Relaxed structures: P6/mmm YSi2(11-20) on I4/mcm Mo5Si3(100)

5 cells of YSi2(11-20) on 3 of Mo5Si3(100), with [1-102] along [01-1]; the film is strained by +1.9% and −0.9% in the plane and −0.5% along its normal. The learned potential PET-MAD placed the film on the substrate, for up to three pairs of terminations. DFT then relaxed up to 6 Å on each side of the interface, with the rest of the substrate held and the rest of the film rigid, and the same atoms of each slab alone.

The interface (90 Mo, 114 Si and 30 Y atoms), relaxed in r2SCAN+rVV10:
234
Lattice="4.892 9.6335 0 -9.7839 9.6335 0 0 0 40.32" pbc="T T F"
Si -4.891 8.067 7.434
Si 0.001 8.067 7.434
Si -7.349 11.201 7.438
Si -2.457 11.201 7.438
Si 2.435 11.201 7.438
Si -4.891 17.701 7.434
Mo -2.441 4.005 8.141
Mo -4.89 5.633 8.141
Mo 0.002 5.633 8.141
Mo -7.332 13.638 8.141
Mo -2.441 13.638 8.141
Mo -4.89 15.266 8.141
Mo -0.005 0.711 8.538
Mo -7.338 8.925 8.54
Mo -2.446 8.925 8.54
Mo 2.446 8.925 8.54
Mo -4.897 10.344 8.538
Mo -0.005 10.344 8.538
Si 0.007 3.202 8.913
Si -2.445 6.435 8.916
Si 2.447 6.435 8.916
Si -4.885 12.836 8.913
Si 0.007 12.836 8.913
Si -2.445 16.068 8.916
Mo -4.891 7.466 9.907
Mo 0.001 7.466 9.907
Mo -7.335 11.806 9.908
Mo -2.443 11.806 9.908
Mo 2.449 11.806 9.908
Mo -4.891 17.1 9.907
Mo -3.669 4.818 10.617
Mo -1.222 4.818 10.616
Mo 1.223 4.818 10.617
Si -8.562 9.637 10.643
Si -6.116 9.635 10.644
Si -3.67 9.637 10.643
Si -1.224 9.635 10.644
Si 1.222 9.637 10.643
Si 3.668 9.635 10.644
Mo -6.114 14.452 10.616
Mo -3.669 14.451 10.617
Mo -1.222 14.452 10.616
Mo 0.001 2.188 11.349
Mo -7.337 7.449 11.349
Mo -2.445 7.449 11.349
Mo 2.447 7.449 11.349
Mo -4.891 11.821 11.349
Mo 0.001 11.821 11.349
Si -2.446 3.203 12.247
Si -4.892 6.433 12.246
Si 0 6.433 12.246
Si -7.338 12.836 12.247
Si -2.446 12.836 12.247
Si -4.892 16.066 12.246
Mo -4.892 8.894 12.77
Mo 0 8.894 12.77
Mo -7.338 10.373 12.77
Mo -2.446 10.373 12.77
Mo 2.446 10.373 12.77
Mo -4.892 18.527 12.77
Mo 0 4.077 13.273
Mo -2.446 5.556 13.273
Mo 2.446 5.556 13.273
Mo -4.892 13.711 13.273
Mo 0 13.711 13.273
Mo -2.446 15.19 13.273
Si 0 1.611 13.819
Si -7.338 8.022 13.819
Si -2.446 8.022 13.819
Si 2.446 8.022 13.819
Si -4.892 11.245 13.819
Si 0 11.245 13.819
Mo -2.446 2.66 14.691
Mo -4.892 6.974 14.691
Mo 0 6.974 14.691
Mo -7.338 12.293 14.691
Mo -2.446 12.293 14.691
Mo -4.892 16.607 14.691
Si -3.669 4.817 15.43
Si -1.223 4.817 15.43
Si 1.223 4.817 15.43
Mo -8.561 9.633 15.43
Mo -6.115 9.633 15.43
Mo -3.669 9.633 15.43
Mo -1.223 9.633 15.43
Mo 1.223 9.633 15.43
Mo 3.669 9.633 15.43
Si -6.115 14.45 15.43
Si -3.669 14.45 15.43
Si -1.223 14.45 15.43
Mo -0.008 2.656 16.176
Mo -2.441 6.968 16.187
Mo 2.454 6.977 16.176
Mo -4.897 12.298 16.186
Mo 0.002 12.293 16.17
Mo -2.449 16.607 16.171
Si -4.894 8.022 16.991
Si 0.012 8.016 17.038
Si -2.444 11.245 16.99
Si -7.35 11.25 17.037
Si 2.451 11.231 17.058
Si -4.898 17.669 17.058
Mo -2.446 4.054 17.58
Mo -4.88 5.536 17.574
Mo -0.004 5.571 17.607
Mo -7.334 13.696 17.607
Mo -2.458 13.731 17.574
Mo -4.892 15.212 17.58
Mo -0.007 0.734 18.121
Mo -7.341 8.928 18.082
Mo -2.431 8.886 18.066
Mo 2.452 8.899 18.122
Mo 0.003 10.338 18.083
Mo -4.906 10.38 18.066
Si -0.034 3.203 18.632
Si -2.441 6.368 18.643
Si 2.479 6.429 18.632
Si 0.045 12.803 18.634
Si -4.896 12.897 18.644
Si -2.492 16.097 18.636
Mo -4.909 7.482 19.372
Mo -2.429 11.784 19.371
Mo -0.003 7.432 19.502
Mo -7.335 11.834 19.502
Mo 2.483 11.837 19.513
Mo -4.929 17.061 19.512
Mo -1.224 14.45 20.134
Mo 1.222 4.815 20.19
Si -3.668 9.633 20.201
Mo -3.646 4.757 20.323
Mo -1.232 4.768 20.323
Si -8.551 9.524 20.314
Si -6.114 9.628 20.329
Si -1.223 9.637 20.331
Si 1.214 9.741 20.32
Mo -6.107 14.495 20.323
Mo -3.693 14.51 20.326
Si 3.669 9.631 20.392
Mo -2.49 7.546 20.823
Mo -4.848 11.717 20.823
Mo 0.222 2.121 20.94
Mo 2.225 7.508 20.939
Mo -7.214 7.48 20.973
Mo -0.123 11.789 20.969
Si -4.881 6.69 21.733
Si -2.456 12.573 21.733
Si 0.041 4.228 22.495
Si 2.402 5.397 22.493
Si -0.109 13.753 22.489
Si -2.345 15.148 22.492
Si 1.218 8.955 22.723
Si -8.56 10.289 22.718
Si -1.061 8.135 22.784
Si -6.287 11.123 22.779
Y 2.811 11.548 22.806
Y -5.251 17.322 22.798
Y -3.681 9.617 23.062
Y -2.574 5.708 23.175
Y -4.768 13.541 23.177
Si -0.106 0.381 24.716
Si -3.496 3.45 24.745
Si -4.447 7.34 24.743
Si 2.544 9.221 24.721
Si -2.902 11.898 24.742
Si -1.078 4.053 24.835
Y 0.73 6.689 24.836
Y -7.091 8.722 24.802
Y -0.257 10.518 24.802
Y -8.083 12.551 24.833
Si -6.273 15.188 24.835
Si -3.856 15.791 24.752
Si -2.091 7.988 24.919
Si -5.259 11.254 24.917
Y -1.231 14.436 25.091
Y -1.741 1.879 26.835
Si 0.084 4.475 26.817
Si 2.345 5.129 26.814
Si -5.463 7.09 26.828
Si -0.861 8.331 26.844
Si 1.401 8.972 26.77
Si -8.758 10.265 26.772
Si -6.496 10.909 26.839
Si -1.892 12.147 26.831
Si 0.392 12.768 26.827
Si -2.853 16.103 26.833
Y -5.612 17.357 26.836
Y -2.71 5.724 26.867
Y -3.678 9.619 26.882
Y -4.643 13.513 26.867
Si -0.106 0.298 28.826
Si -3.336 3.524 28.823
Si -1.085 4.152 28.826
Y 0.726 6.73 28.819
Si -4.315 7.378 28.823
Si -2.063 8.005 28.826
Y -7.101 8.656 28.819
Si 2.534 9.304 28.823
Y -0.252 10.583 28.819
Si -5.293 11.231 28.823
Si -3.042 11.859 28.826
Y -8.079 12.51 28.819
Y -1.23 14.437 28.819
Si -6.271 15.085 28.823
Si -4.02 15.712 28.826
Si 0.047 4.479 30.833
Si 2.385 5.128 30.834
Si -5.442 7.055 30.834
Si -0.931 8.332 30.833
Si 1.407 8.982 30.834
Si -8.759 10.259 30.833
Si -6.421 10.909 30.834
Si -1.91 12.186 30.833
Si 0.428 12.835 30.834
Si -2.888 16.039 30.833
Y -1.719 1.911 30.86
Y -2.697 5.765 30.86
Y -3.676 9.618 30.86
Y -4.654 13.472 30.86
Y -5.633 17.325 30.86
Y 0.724 6.73 32.643
Y -7.103 8.657 32.643
Y -0.254 10.583 32.643
Y -8.081 12.51 32.643
Y -1.232 14.437 32.643
Si -0.044 0.32 32.91
Si -3.393 3.5 32.905
Si -1.022 4.173 32.91
Si -4.371 7.353 32.905
Si -2.001 8.027 32.91
Si 2.478 9.28 32.905
Si -5.35 11.206 32.905
Si -2.979 11.88 32.91
Si -6.328 15.06 32.905
Si -3.957 15.734 32.91

The strained slab of P6/mmm YSi2(11-20) alone (60 Si and 30 Y atoms), relaxed in r2SCAN+rVV10:
90
Lattice="4.892 9.6335 0 -9.7839 9.6335 0 0 0 24" pbc="T T F"
Si 2.399 5.109 6.95
Si -5.428 7.036 6.95
Si 1.42 8.962 6.95
Si -6.407 10.889 6.95
Si 0.442 12.815 6.95
Si 0.029 4.489 6.95
Si -0.949 8.341 6.95
Si -8.776 10.268 6.95
Si -1.928 12.196 6.95
Si -2.906 16.049 6.95
Y -1.722 1.908 7.177
Y -2.701 5.761 7.177
Y -3.678 9.615 7.177
Y -4.657 13.469 7.177
Y -5.635 17.322 7.176
Si -0.077 0.303 9.01
Si -3.368 3.512 9.011
Si -1.055 4.157 9.01
Y 0.723 6.725 9.017
Si -4.346 7.365 9.011
Si -2.034 8.01 9.01
Y -7.104 8.652 9.017
Si 2.502 9.292 9.011
Y -0.255 10.578 9.016
Si -5.325 11.219 9.011
Si -3.012 11.864 9.01
Y -8.082 12.505 9.016
Y -1.233 14.432 9.016
Si -6.303 15.072 9.011
Si -3.991 15.717 9.01
Y -1.725 1.907 11.033
Si 0.079 4.477 11.018
Si 2.338 5.116 11.014
Y -2.703 5.76 11.033
Si -5.489 7.043 11.014
Si -0.9 8.331 11.018
Si 1.36 8.97 11.014
Y -3.682 9.613 11.033
Si -8.727 10.257 11.018
Si -6.468 10.896 11.014
Si -1.878 12.184 11.018
Si 0.381 12.823 11.014
Y -4.66 13.467 11.033
Si -2.856 16.038 11.018
Y -5.639 17.32 11.033
Si -0.112 0.293 12.994
Si -3.342 3.519 12.99
Si -1.091 4.146 12.994
Y 0.721 6.724 12.987
Si -4.32 7.372 12.99
Si -2.069 8 12.994
Y -7.106 8.651 12.987
Si 2.528 9.299 12.99
Y -0.257 10.578 12.987
Si -5.299 11.226 12.99
Si -3.047 11.853 12.994
Y -8.085 12.505 12.987
Y -1.236 14.431 12.987
Si -6.277 15.079 12.99
Si -4.026 15.707 12.994
Y -1.725 1.906 15.027
Si 0.041 4.473 15.001
Si 2.379 5.123 15.002
Y -2.703 5.759 15.027
Si -5.448 7.05 15.002
Si -0.937 8.327 15.001
Si 1.401 8.977 15.002
Y -3.681 9.613 15.027
Si -8.764 10.254 15.001
Si -6.426 10.903 15.002
Si -1.915 12.18 15.001
Si 0.423 12.83 15.002
Y -4.66 13.466 15.027
Si -2.894 16.034 15.001
Y -5.638 17.32 15.027
Y 0.719 6.724 16.811
Y -7.108 8.651 16.811
Y -0.26 10.578 16.811
Y -8.087 12.505 16.811
Y -1.238 14.431 16.811
Si -0.049 0.315 17.078
Si -3.399 3.494 17.073
Si -1.028 4.168 17.078
Si -4.377 7.348 17.073
Si -2.006 8.021 17.078
Si 2.472 9.274 17.073
Si -5.355 11.201 17.073
Si -2.985 11.875 17.078
Si -6.334 15.054 17.073
Si -3.963 15.728 17.078

The interface (90 Mo, 114 Si and 30 Y atoms), relaxed in r2SCAN+rVV10:
234
Lattice="4.892 9.6335 0 -9.7839 9.6335 0 0 0 38.4" pbc="T T F"
Mo -2.429 2.57 6.695
Mo -4.873 7.062 6.697
Mo 0.019 7.062 6.697
Mo -7.321 12.204 6.695
Mo -2.429 12.203 6.695
Mo -4.873 16.695 6.697
Si -3.665 4.809 6.967
Si -1.218 4.82 6.969
Si 1.227 4.809 6.967
Si -3.665 14.443 6.967
Si -6.11 14.454 6.969
Si -1.218 14.454 6.969
Mo -8.559 9.638 7.322
Mo -6.115 9.629 7.32
Mo -3.667 9.638 7.322
Mo -1.223 9.629 7.32
Mo 1.225 9.638 7.322
Mo 3.669 9.629 7.32
Mo 0.005 2.651 7.854
Mo -2.446 6.98 7.854
Mo 2.446 6.98 7.854
Mo -4.887 12.284 7.854
Mo 0.005 12.284 7.854
Mo -2.446 16.613 7.854
Si -4.894 8.021 8.887
Si -0.002 8.021 8.887
Si -7.335 11.248 8.888
Si -2.443 11.248 8.888
Si 2.449 11.248 8.888
Si -4.894 17.655 8.887
Mo -4.888 5.494 9.25
Mo 0.004 5.494 9.25
Mo -4.888 15.128 9.25
Mo -2.441 4.139 9.251
Mo -7.333 13.773 9.251
Mo -2.441 13.773 9.251
Mo 0.002 0.751 9.852
Mo -7.339 8.885 9.854
Mo -2.447 8.885 9.854
Mo 2.445 8.885 9.854
Mo -4.89 10.385 9.852
Mo 0.002 10.385 9.852
Si 0.002 3.202 10.342
Si -2.445 6.433 10.341
Si 2.447 6.433 10.341
Si -4.889 12.836 10.342
Si 0.003 12.836 10.342
Si -2.445 16.066 10.341
Mo -4.892 7.466 11.273
Mo -0.001 7.466 11.273
Mo -7.337 11.801 11.273
Mo -2.445 11.801 11.273
Mo 2.447 11.801 11.273
Mo -4.892 17.1 11.273
Mo -3.669 4.817 11.979
Mo -1.223 4.817 11.979
Mo 1.223 4.817 11.979
Si -8.561 9.633 11.979
Si -6.115 9.633 11.979
Si -3.669 9.633 11.979
Si -1.223 9.633 11.979
Si 1.223 9.633 11.979
Si 3.669 9.633 11.979
Mo -6.115 14.45 11.979
Mo -3.669 14.45 11.979
Mo -1.223 14.45 11.979
Mo 0 2.157 12.719
Mo -7.338 7.477 12.719
Mo -2.446 7.477 12.719
Mo 2.446 7.477 12.719
Mo -4.892 11.79 12.719
Mo 0 11.79 12.719
Si -2.446 3.205 13.591
Si -4.892 6.428 13.591
Si 0 6.428 13.591
Si -7.338 12.839 13.591
Si -2.446 12.839 13.591
Si -4.892 16.061 13.591
Mo -4.892 8.894 14.136
Mo 0 8.894 14.136
Mo -7.338 10.373 14.136
Mo -2.446 10.373 14.136
Mo 2.446 10.373 14.136
Mo -4.892 18.527 14.136
Mo 0 4.077 14.639
Mo -2.446 5.556 14.639
Mo 2.446 5.556 14.639
Mo -4.892 13.711 14.639
Mo 0 13.711 14.639
Mo -2.446 15.19 14.639
Si -0.024 11.22 15.15
Si 0.006 1.633 15.194
Si -7.338 8.04 15.185
Si -2.448 8.015 15.203
Si 2.451 8.019 15.161
Si -4.878 11.238 15.182
Mo -2.442 2.686 16.012
Mo -2.479 12.288 16.039
Mo -4.889 16.619 16.047
Mo -4.885 6.98 16.085
Mo -0.048 6.958 16.065
Mo -7.343 12.298 16.081
Mo 1.215 9.611 16.74
Si -3.707 4.82 16.805
Si -1.279 4.779 16.849
Si 1.166 4.812 16.802
Mo -6.086 9.639 16.799
Mo -3.648 9.625 16.835
Mo -1.212 9.609 16.826
Mo 3.706 9.615 16.754
Mo -8.517 9.691 16.811
Si -6.121 14.487 16.767
Si -3.71 14.476 16.784
Si -1.26 14.456 16.79
Mo -0.056 12.269 17.4
Mo 2.368 6.951 17.465
Mo -4.917 12.306 17.514
Mo -2.451 16.623 17.498
Mo 0.01 2.653 17.606
Mo -2.463 6.962 17.594
Si 2.475 11.24 18.241
Si -4.801 17.71 18.42
Si -4.834 7.975 18.523
Si 0.062 8.02 18.517
Si -2.376 11.229 18.496
Si -7.28 11.331 18.541
Mo -2.602 13.689 18.841
Mo -7.298 13.892 18.883
Mo -2.727 3.937 19.003
Mo -4.998 5.515 18.969
Mo -0.26 5.509 18.998
Mo -4.928 15.33 18.99
Mo -7.222 8.925 19.345
Mo 2.625 8.908 19.27
Mo -4.778 10.374 19.366
Mo 0.156 10.394 19.433
Mo -2.359 8.862 19.524
Mo 0.067 0.764 19.564
Si -0.523 12.72 19.764
Si 1.857 6.572 19.923
Si 0.667 3.211 19.989
Si -2.721 6.346 20.029
Si -5.203 12.854 19.968
Si -2.606 16.124 19.95
Si 2.578 11.12 20.571
Si -5.627 17.192 20.853
Si -1.298 4.301 21.072
Si -1.495 14.315 21.192
Si -3.898 14.439 21.187
Si -8.419 8.637 21.495
Si -0.236 6.396 21.592
Y -5.086 7.354 21.625
Si -3.54 10.024 21.55
Si -1.143 10.258 21.567
Si -0.24 2.082 21.822
Y -6.582 10.953 21.762
Y -6.891 14.576 21.942
Y 1.458 8.765 21.985
Y 0.925 12.921 22.041
Si -3.528 5.617 23.628
Si 3.363 7.279 23.628
Si -6.973 8.627 23.555
Si -0.941 14.51 23.61
Si 1.04 6.526 23.716
Y -1.763 8.02 23.709
Si -4.619 9.383 23.656
Si -0.035 10.581 23.706
Si 2.352 11.092 23.655
Si -7.897 12.488 23.749
Y -2.714 11.877 23.792
Si -5.492 13.014 23.788
Y -3.686 15.671 23.823
Y 0.105 0.227 23.948
Y -0.86 4.149 23.892
Si -1.529 1.866 25.745
Si -2.488 5.77 25.728
Si -0.196 6.384 25.707
Y -5.232 7.035 25.728
Si -8.003 8.282 25.694
Y 1.614 8.895 25.735
Si -3.447 9.606 25.683
Si -1.181 10.207 25.717
Y -6.251 10.842 25.739
Y 0.643 12.826 25.728
Si -2.076 14.094 25.682
Si -5.401 17.227 25.735
Si 0.748 2.483 25.757
Si -4.356 13.431 25.761
Y -7.147 14.688 25.764
Y 0.126 0.253 27.723
Y -0.852 4.106 27.723
Si -3.642 5.381 27.73
Si 0.955 6.681 27.727
Si 3.207 7.308 27.73
Y -1.831 7.959 27.723
Si -6.872 8.607 27.727
Si -4.621 9.235 27.73
Si -0.023 10.534 27.727
Si 2.228 11.162 27.73
Y -2.809 11.813 27.723
Si -7.85 12.461 27.727
Si -5.599 13.088 27.73
Si -1.002 14.387 27.727
Y -3.788 15.666 27.723
Si -1.532 1.855 29.737
Si 0.806 2.505 29.738
Si -2.51 5.708 29.737
Si -0.172 6.358 29.738
Si -8 8.285 29.738
Si -3.489 9.562 29.737
Si -1.151 10.212 29.738
Si -4.467 13.415 29.737
Si -2.129 14.065 29.738
Si -5.446 17.269 29.737
Y 2.572 5.068 29.764
Y -5.255 6.994 29.764
Y 1.594 8.921 29.764
Y -6.233 10.848 29.764
Y 0.616 12.774 29.764
Y 0.124 0.253 31.547
Y -0.854 4.106 31.547
Y -1.833 7.96 31.547
Y -2.811 11.813 31.547
Y -3.79 15.666 31.547
Si -3.58 5.403 31.814
Si 0.899 6.656 31.809
Si 3.269 7.33 31.814
Si -6.929 8.583 31.809
Si -4.558 9.256 31.814
Si -0.08 10.509 31.809
Si 2.291 11.183 31.814
Si -7.907 12.436 31.809
Si -5.536 13.11 31.814
Si -1.058 14.363 31.809

The interface (90 Mo, 114 Si and 30 Y atoms), relaxed in r2SCAN+rVV10:
234
Lattice="4.892 9.6335 0 -9.7839 9.6335 0 0 0 40.32" pbc="T T F"
Mo -2.446 4.135 7.04
Mo -4.892 5.502 7.04
Mo 0 5.502 7.04
Mo -7.338 13.768 7.04
Mo -2.446 13.768 7.04
Mo -4.892 15.135 7.04
Si 0.006 3.092 7.673
Si -2.44 6.548 7.67
Si 2.452 6.548 7.67
Si -4.886 12.725 7.673
Si 0.005 12.725 7.673
Si -2.44 16.182 7.67
Mo -4.888 7.41 8.686
Mo 0.004 7.41 8.686
Mo -7.335 11.864 8.687
Mo -2.443 11.864 8.687
Mo 2.449 11.864 8.687
Mo -4.888 17.043 8.686
Si -8.562 9.637 9.143
Si -6.117 9.636 9.147
Si -3.67 9.637 9.143
Si -1.225 9.636 9.147
Si 1.222 9.637 9.143
Si 3.667 9.636 9.147
Mo -3.668 4.82 9.392
Mo -1.222 4.819 9.392
Mo 1.224 4.82 9.392
Mo -6.114 14.453 9.392
Mo -3.668 14.453 9.392
Mo -1.222 14.453 9.392
Mo -0.001 2.15 10.063
Mo -7.337 7.492 10.061
Mo -2.445 7.492 10.061
Mo 2.447 7.492 10.061
Mo -4.893 11.783 10.063
Mo -0.001 11.783 10.063
Si -2.444 3.187 11.011
Si -4.89 6.451 11.012
Si 0.002 6.451 11.012
Si -7.336 12.82 11.011
Si -2.445 12.82 11.011
Si -4.89 16.084 11.012
Mo -4.889 8.952 11.454
Mo 0.003 8.952 11.454
Mo -7.34 10.316 11.456
Mo -2.448 10.316 11.456
Mo 2.444 10.316 11.456
Mo -4.889 18.585 11.454
Mo 0 4.063 12.019
Mo -2.444 5.572 12.019
Mo 2.448 5.572 12.019
Mo -4.892 13.696 12.019
Mo 0 13.696 12.019
Mo -2.444 15.206 12.019
Si 0 1.611 12.547
Si -7.338 8.022 12.547
Si -2.446 8.022 12.547
Si 2.446 8.022 12.547
Si -4.892 11.245 12.547
Si 0 11.245 12.547
Mo -2.446 2.66 13.419
Mo -4.892 6.974 13.419
Mo 0 6.974 13.419
Mo -7.338 12.293 13.419
Mo -2.446 12.293 13.419
Mo -4.892 16.607 13.419
Si -3.669 4.817 14.159
Si -1.223 4.817 14.159
Si 1.223 4.817 14.159
Mo -8.561 9.633 14.159
Mo -6.115 9.633 14.159
Mo -3.669 9.633 14.159
Mo -1.223 9.633 14.159
Mo 1.223 9.633 14.159
Mo 3.669 9.633 14.159
Si -6.115 14.45 14.159
Si -3.669 14.45 14.159
Si -1.223 14.45 14.159
Mo 0 2.66 14.898
Mo -2.446 6.974 14.898
Mo 2.446 6.974 14.898
Mo -4.892 12.293 14.898
Mo 0 12.293 14.898
Mo -2.446 16.607 14.898
Si -4.891 17.672 15.749
Si -4.895 8.037 15.755
Si 0.003 8.016 15.769
Si -7.337 11.24 15.776
Si -2.45 11.242 15.761
Si 2.449 11.238 15.761
Mo -2.441 4.044 16.302
Mo -4.898 5.603 16.291
Mo 0.004 5.563 16.325
Mo -7.338 13.672 16.321
Mo -2.45 13.688 16.318
Mo -4.896 15.235 16.305
Mo -2.448 8.94 16.839
Mo 0.003 10.329 16.841
Mo 0 0.691 16.864
Mo 2.445 8.944 16.856
Mo -7.33 8.956 16.878
Mo -4.897 10.324 16.865
Si 0.004 3.176 17.342
Si -2.405 6.429 17.318
Si 2.417 6.426 17.308
Si -4.891 12.829 17.316
Si -0.014 12.852 17.307
Si -2.458 16.097 17.317
Mo -4.906 7.484 18.219
Mo 0.001 7.493 18.24
Mo -2.443 11.754 18.227
Mo 2.453 11.77 18.233
Mo -4.904 17.148 18.207
Mo -7.342 11.759 18.284
Mo -3.669 4.848 18.89
Mo -6.13 14.45 18.896
Mo -3.673 14.46 18.899
Mo -1.232 14.487 18.913
Mo -1.236 4.762 18.961
Mo 1.212 4.78 18.968
Si -3.671 9.633 19.148
Si -1.209 9.637 19.142
Si -8.548 9.606 19.153
Si -6.117 9.611 19.227
Si 1.228 9.63 19.152
Si 3.663 9.632 19.195
Mo 2.432 7.437 19.604
Mo -2.436 7.493 19.612
Mo -4.9 11.814 19.597
Mo 0.011 11.825 19.577
Mo 0.037 2.119 19.678
Mo -7.345 7.408 19.688
Si -2.446 12.795 20.536
Si -4.887 16.164 20.476
Si -2.488 3.099 20.627
Si -0.006 6.439 20.575
Si -4.962 6.531 20.604
Si -7.323 12.808 20.687
Mo -0.061 13.667 21.243
Mo -2.526 5.618 21.345
Mo -4.839 13.651 21.32
Mo 2.478 5.752 21.387
Mo -0.096 3.982 21.645
Mo -2.527 15.23 21.551
Si -1.075 1.321 21.868
Si -3.389 8.051 21.876
Si -8.599 11.363 22.332
Si -4.965 15.828 22.847
Y -5.753 9.855 22.957
Si -3.878 12.188 23.13
Si 0.61 5.86 23.178
Si -7.602 7.505 23.158
Y 2.335 8.226 23.194
Si -0.423 9.377 23.242
Si -1.533 13.177 23.202
Y 1.278 11.9 23.351
Si -1.636 4.907 23.47
Y -4.692 6.047 23.542
Y -6.8 13.558 23.605
Si -3.983 8.383 25.144
Si -5.888 16.062 25.116
Si -6.308 7.665 25.202
Si 2.982 10.312 25.186
Y -2.209 10.857 25.191
Si -7.349 11.297 25.151
Si -5.032 12.043 25.243
Y -3.233 14.654 25.195
Y -0.17 3.189 25.289
Si -3.001 4.44 25.321
Si 1.634 5.82 25.321
Y -1.144 7.142 25.261
Si 0.658 9.655 25.262
Si -0.425 13.389 25.307
Y -4.175 18.529 25.28
Si 0.375 5.431 27.245
Si -2.898 8.621 27.221
Si -0.599 9.264 27.239
Si -8.412 11.162 27.234
Si -3.876 12.413 27.24
Si -4.824 16.288 27.217
Si -2.565 16.941 27.221
Si -0.905 0.923 27.269
Si -1.862 4.774 27.298
Y -4.665 6.07 27.273
Y 2.232 8.01 27.276
Y -5.668 9.864 27.262
Y 1.199 11.813 27.306
Si -1.633 13.081 27.258
Y -6.627 13.707 27.292
Y -0.281 3.143 29.245
Si 1.527 5.718 29.248
Y -1.259 6.997 29.245
Si -6.3 7.644 29.248
Si 0.548 9.571 29.248
Y -2.237 10.85 29.245
Si -7.279 11.498 29.248
Si -0.43 13.425 29.248
Y -3.216 14.703 29.245
Y -4.194 18.557 29.245
Si -3.07 4.418 29.252
Si -4.049 8.272 29.252
Si 2.8 10.199 29.252
Si -5.027 12.125 29.252
Si -6.006 15.979 29.252
Si -1.939 4.745 31.259
Si 0.399 5.395 31.26
Y -4.683 6.031 31.285
Si -7.428 7.322 31.26
Y 2.166 7.958 31.285
Si -2.917 8.599 31.259
Si -0.579 9.249 31.26
Y -5.661 9.885 31.285
Si 3.932 10.526 31.259
Si -8.406 11.175 31.26
Y 1.187 11.811 31.285
Si -3.895 12.452 31.259
Si -1.558 13.102 31.26
Y -6.64 13.738 31.285
Si -4.874 16.306 31.259
Y -0.283 3.143 33.069
Y -1.261 6.997 33.069
Y -2.24 10.85 33.069
Y -3.218 14.703 33.069
Y -4.196 18.557 33.069
Si -3.008 4.44 33.336
Si 1.47 5.693 33.331
Si -6.357 7.62 33.331
Si -3.986 8.293 33.336
Si 0.492 9.546 33.331
Si 2.863 10.22 33.336
Si -7.335 11.473 33.331
Si -4.965 12.147 33.336
Si -0.486 13.4 33.331
Si -5.943 16 33.336
